Relaxed surfaces of La6TiRu2N9 (Immm)

Miller indices refer to the conventional cell with roughly a = 3.9 Å, b = 11.0 Å, c = 13.0 Å. A slab's termination, or an adsorbate's site, needn't be the most stable one. Unless it was free, the lattice is the bulk crystal's, which may come from another functional.

A (001) slab (24 La, 36 N, 8 Ru and 4 Ti atoms), relaxed in r2SCAN with the first 24 atoms held:
72
Lattice="7.8678 0 0 0 10.8389 0 0 0 26.3409" pbc="T T F"
La 1.968 5.419 11.781
La 5.902 5.419 11.781
La 1.968 1.792 11.868
La 5.902 1.792 11.868
La 1.968 9.047 11.868
La 5.902 9.047 11.868
N 0.001 0 11.974
N 3.935 0 11.974
N 0.001 3.616 11.967
N 3.935 3.616 11.967
N 0.001 7.223 11.967
N 3.935 7.223 11.967
N 1.968 1.803 14.374
N 5.902 1.803 14.374
N 1.968 5.419 14.367
N 5.902 5.419 14.367
N 1.968 9.036 14.374
N 5.902 9.036 14.374
La 0.001 3.627 14.473
La 3.935 3.627 14.473
La 0.001 7.212 14.473
La 3.935 7.212 14.473
La 0.001 0 14.559
La 3.935 0 14.559
N 0 3.622 7.844
N 3.934 3.622 7.844
N 0 7.217 7.844
N 3.934 7.217 7.844
N 0.003 0 7.873
N 3.937 0 7.873
La 1.968 1.805 7.934
La 5.902 1.805 7.934
La 1.968 9.033 7.934
La 5.902 9.033 7.934
La 1.968 5.419 8.032
La 5.902 5.419 8.032
Ti 0.001 0 9.868
N 1.969 0 9.876
Ti 3.935 0 9.868
N 5.903 0 9.876
Ru 0.001 3.486 9.873
N 1.968 3.533 9.865
Ru 3.935 3.486 9.873
N 5.902 3.533 9.865
N 1.968 7.306 9.865
N 5.902 7.306 9.865
Ru 0.001 7.353 9.873
Ru 3.935 7.353 9.873
N 0.001 1.887 16.476
Ru 1.968 1.933 16.468
N 3.935 1.887 16.476
Ru 5.902 1.933 16.468
N 0 5.419 16.464
Ti 1.968 5.419 16.473
N 3.934 5.419 16.464
Ti 5.902 5.419 16.473
Ru 1.968 8.906 16.468
Ru 5.902 8.906 16.468
N 0.001 8.952 16.476
N 3.935 8.952 16.476
La 0.001 0 18.309
La 3.935 0 18.309
La 0.001 3.614 18.406
La 3.935 3.614 18.406
La 0.001 7.225 18.406
La 3.935 7.225 18.406
N 1.969 1.798 18.497
N 5.903 1.798 18.497
N 1.966 5.419 18.468
N 5.9 5.419 18.468
N 1.969 9.041 18.497
N 5.903 9.041 18.497

A (130) slab (48 La, 72 N, 16 Ru and 8 Ti atoms, net moment 0.4 μB), relaxed in r2SCAN with the first 66 atoms held:
144
Lattice="10.3467 0 0 -4.1237 20.2773 0 0 0 26.3966" pbc="T T F"
Ru 3.2 5.838 11.778
Ru 1.138 15.977 11.778
N 2.504 0.635 11.868
N 6.089 0.805 11.866
La 0.376 2.237 11.878
La 4.14 2.637 11.868
N 8.709 4.011 11.865
N 1.956 4.182 11.87
La 6.525 5.555 11.868
La -0.058 5.956 11.857
N 4.576 7.388 11.87
N 8.16 7.557 11.868
La 2.436 9.008 11.857
Ti -0.872 9.166 11.868
La 6.167 9.323 11.878
N 0.442 10.774 11.868
N 4.027 10.944 11.866
La -1.685 12.375 11.878
La 2.078 12.776 11.868
N 6.647 14.149 11.865
N -0.106 14.321 11.87
La 4.463 15.694 11.868
La -2.12 16.095 11.857
N 2.514 17.526 11.87
N 6.098 17.696 11.868
La 0.374 19.147 11.857
Ti -2.934 19.304 11.868
La 4.105 19.462 11.878
Ru 7.464 2.354 11.958
Ru 5.402 12.493 11.958
N 2.102 6.735 13.142
N 0.04 16.874 13.142
N -1.994 10.082 13.198
N -4.056 20.221 13.198
N 6.319 3.29 13.255
N 4.257 13.429 13.255
Ru 0.957 7.671 14.439
Ru -1.105 17.81 14.439
La 2.254 0.702 14.518
Ti 9.293 0.86 14.529
La 5.985 1.018 14.539
N 0.261 2.469 14.529
N 3.845 2.638 14.527
La 8.479 4.07 14.539
La 1.896 4.47 14.529
N 6.465 5.844 14.526
N -0.288 6.015 14.531
La 4.281 7.389 14.529
La 8.044 7.789 14.518
N 2.332 9.221 14.531
N 5.917 9.39 14.529
La 0.192 10.841 14.518
Ti 7.231 10.999 14.529
La 3.923 11.157 14.539
N -1.801 12.607 14.529
N 1.783 12.777 14.527
La 6.417 14.208 14.539
La -0.166 14.609 14.529
N 4.403 15.983 14.526
N -2.35 16.154 14.531
La 2.219 17.527 14.529
La 5.983 17.928 14.518
N 0.27 19.359 14.531
N 3.855 19.529 14.529
Ru 5.22 4.188 14.619
Ru 3.159 14.326 14.619
N 2.635 6.348 8.175
N 4.59 13.192 8.276
N -3.587 19.909 8.321
Ti 1.348 7.367 9
N 6.703 9.187 9.04
N 4.608 2.387 9.067
La 2.085 4.275 9.138
N 6.886 5.215 9.111
La 4.467 7.26 9.053
N -1.45 12.11 9.141
N -1.646 15.879 9.062
N 0.73 18.88 9.144
La 2.511 0.568 9.195
Ru 3.417 14.125 9.238
La 6.585 14.083 9.236
La 6.224 17.727 9.226
La 6.401 0.639 9.312
La 8.88 3.735 9.341
Ru 5.39 4.066 9.32
La 8.371 7.375 9.28
N 2.672 8.926 9.347
La 0.543 10.594 9.26
La 4.08 11.056 9.286
La 0.118 14.18 9.29
La 2.703 17.322 9.272
Ru 9.733 0.542 9.368
N 0.736 2.245 9.381
N 0.031 5.677 9.361
Ru 7.475 10.841 9.399
N 2.028 12.4 9.353
N 4.838 15.796 9.362
Ti -0.657 17.498 9.414
N 4.149 19.149 9.368
N -0.045 8.417 10.247
N 4.318 4.955 10.49
N 2.254 15.05 10.462
N -1.822 18.424 10.467
N 8.539 1.479 10.586
N 6.414 11.677 10.595
N -0.117 8.547 15.81
N -2.119 18.625 15.8
N 4.103 5.071 15.907
N 6.116 11.883 15.927
N 2.042 15.255 15.938
N 8.463 1.611 16.147
N 5.748 1.1 17.05
N 8.389 4.349 17.036
N 7.684 7.782 17.016
Ru -1.314 9.483 17.025
N 0.152 11.158 17.029
Ti 4.958 12.802 16.991
N -0.541 14.508 17.036
N 2.27 17.904 17.046
Ru -3.179 19.461 16.997
La 0.05 2.65 17.116
Ru 3.03 5.959 17.076
La -0.459 6.291 17.054
La 2.019 9.387 17.084
La 1.591 12.985 17.136
La 4.175 16.128 17.117
La 0.218 19.249 17.11
La 3.755 19.711 17.136
La 5.912 9.456 17.204
La -1.926 12.575 17.17
La -2.289 16.221 17.16
Ru 0.879 16.18 17.161
La 3.954 2.766 17.345
N 1.534 4.81 17.284
La 6.336 5.751 17.26
N 3.811 7.638 17.331
N 3.563 11.428 17.252
N 5.938 14.428 17.334
N 5.745 18.188 17.254
N 1.717 0.837 17.357
Ti 7.073 2.661 17.396
N 7.881 10.398 18.073
N -0.293 17.112 18.123
N 5.786 3.679 18.222

A (101) slab (24 La, 36 N, 8 Ru and 4 Ti atoms, net moment 1.1 μB), relaxed in r2SCAN with the first 30 atoms held:
72
Lattice="8.7233 0 0 -1.9894 8.4934 0 0 0 29.9916" pbc="T T F"
Ti 6.063 2.109 12.185
Ru -0.492 4.845 12.185
Ru 1.904 7.867 12.185
N 7.622 0.873 12.783
N 1.14 3.711 12.781
N 3.38 6.537 12.781
La 3.027 2.229 13.502
La 5.254 5.038 13.502
La -1.151 7.829 13.527
N 5.619 2.461 14.069
N -0.907 5.232 14.069
N 1.433 8.183 14.069
La -0.512 2.693 14.636
La 1.677 5.586 14.611
La 3.995 8.377 14.636
N 1.376 1.21 15.357
N 3.617 4.048 15.355
N 5.869 6.878 15.357
Ru 3.007 0.077 15.953
Ti 5.176 2.812 15.953
Ru 7.345 5.548 15.953
N 0.253 4.415 16.549
N 2.493 7.241 16.549
N 6.735 1.577 16.551
La 8.675 0.038 17.295
La 2.14 2.932 17.27
La 4.367 5.741 17.27
N 2.535 0.393 17.837
N 4.733 3.164 17.837
N 6.93 5.935 17.837
N 1.346 5.849 8.008
N 5.507 0.091 8.136
N 7.9 3.109 8.137
Ti 7.163 1.237 8.513
Ru 0.662 4.147 8.607
Ru 2.847 6.904 8.606
N 2.033 3.129 9.194
N 4.151 5.802 9.195
N 8.47 0.202 9.253
La 3.902 1.52 9.787
La 6.143 4.347 9.787
La -0.377 7.214 9.856
N 6.396 1.843 10.21
N -0.066 4.718 10.284
N 2.124 7.48 10.283
La 0.352 2.03 10.939
La 4.838 7.687 10.939
La 2.555 4.891 11.052
N 2.213 0.606 11.504
N 4.517 3.335 11.541
N 6.649 6.201 11.505
La 5.081 0.586 18.399
La 7.323 3.412 18.398
La 0.793 6.288 18.367
N 0.455 1.971 19.159
N 2.724 4.758 19.195
N 4.917 7.601 19.159
Ru 2.138 0.767 19.662
Ti 4.283 3.523 19.7
Ru 6.473 6.235 19.661
N 5.865 2.268 20.417
N -0.584 5.004 20.439
N 1.728 7.92 20.438
La 7.873 0.674 20.835
La 1.33 3.533 20.924
La 3.598 6.394 20.926
N 3.87 3.844 21.648
N 1.62 1.094 21.696
N 6.039 6.668 21.695
La -0.275 7.132 21.833
La 3.98 1.41 21.987
La 6.271 4.295 21.986

A (031) slab (36 La, 54 N, 12 Ru and 6 Ti atoms), relaxed in r2SCAN with the first 36 atoms held:
108
Lattice="7.8678 0 0 1.9682 20.3738 0 0 0 25.086" pbc="T T F"
La 1.967 0.375 11.303
La 5.901 0.375 11.303
La 3.935 7.246 11.34
La 7.869 7.246 11.34
La 1.968 14.044 11.312
La 5.902 14.044 11.312
N 1.967 2.867 11.99
N 5.901 2.867 11.99
N 3.934 9.664 11.995
N 7.868 9.664 11.995
N 1.968 16.457 11.989
N 5.902 16.457 11.989
Ru 3.935 11.693 12.425
Ru 7.869 11.693 12.425
Ti 1.967 4.869 12.543
N 3.934 4.869 12.543
Ti 5.901 4.869 12.543
N 7.868 4.869 12.543
N 1.968 11.681 12.469
N 5.902 11.681 12.469
N 3.935 18.431 12.617
N 7.869 18.431 12.617
Ru 1.968 18.419 12.661
Ru 5.902 18.419 12.661
N 3.934 0.074 13.091
N 7.868 0.074 13.091
N 1.968 6.871 13.096
N 5.902 6.871 13.096
N 3.935 13.655 13.097
N 7.869 13.655 13.097
La 3.934 2.493 13.746
La 7.868 2.493 13.746
La 1.968 9.364 13.783
La 5.902 9.364 13.783
La 3.935 16.068 13.774
La 7.869 16.068 13.774
La 1.967 1.484 7.972
La 5.901 1.484 7.972
La 3.936 8.197 7.998
La 7.87 8.197 7.998
La 1.968 15.149 7.985
La 5.902 15.149 7.985
N 1.968 3.748 8.731
N 5.902 3.748 8.731
N 3.935 10.52 8.668
N 7.869 10.52 8.668
Ti 3.936 12.42 8.713
Ti 7.87 12.42 8.713
N 1.968 17.417 8.723
N 5.902 17.417 8.723
Ru 1.968 19.382 8.885
Ru 5.902 19.382 8.885
N 3.935 19.504 8.952
N 7.869 19.504 8.952
Ru 1.967 5.716 9.075
Ru 5.901 5.716 9.075
N 3.935 5.835 9.088
N 7.869 5.835 9.088
N 1.967 12.691 9.123
N 5.901 12.691 9.123
N 3.934 1.155 9.327
N 7.868 1.155 9.327
N 1.968 7.951 9.339
N 5.902 7.951 9.339
N 3.933 14.855 9.282
N 7.867 14.855 9.282
La 3.934 3.526 10.21
La 7.868 3.526 10.21
La 1.968 10.348 10.195
La 5.902 10.348 10.195
La 3.935 17.209 10.203
La 7.869 17.209 10.203
La 3.934 6.213 14.876
La 7.868 6.213 14.876
La 1.968 12.903 14.883
La 5.902 12.903 14.883
La 3.935 19.764 14.891
La 7.869 19.764 14.891
N 1.966 1.787 15.747
N 5.9 1.787 15.747
N 3.934 8.584 15.759
N 7.868 8.584 15.759
N 1.97 15.257 15.804
N 5.903 15.257 15.804
N 3.934 3.903 15.998
N 7.868 3.903 15.998
Ru 1.968 4.022 16.011
Ru 5.902 4.022 16.011
N 3.936 17.421 15.963
N 7.87 17.421 15.963
N 1.968 10.608 16.134
N 5.902 10.608 16.134
Ru 3.935 10.73 16.201
Ru 7.869 10.73 16.201
N 1.967 5.99 16.355
N 5.901 5.99 16.355
N 3.935 12.695 16.363
N 7.869 12.695 16.363
Ti 1.967 17.693 16.373
Ti 5.901 17.692 16.373
N 1.968 19.592 16.418
N 5.902 19.592 16.418
La 3.933 1.541 17.088
La 7.867 1.541 17.088
La 1.967 8.254 17.114
La 5.901 8.254 17.114
La 3.935 14.963 17.101
La 7.869 14.963 17.101
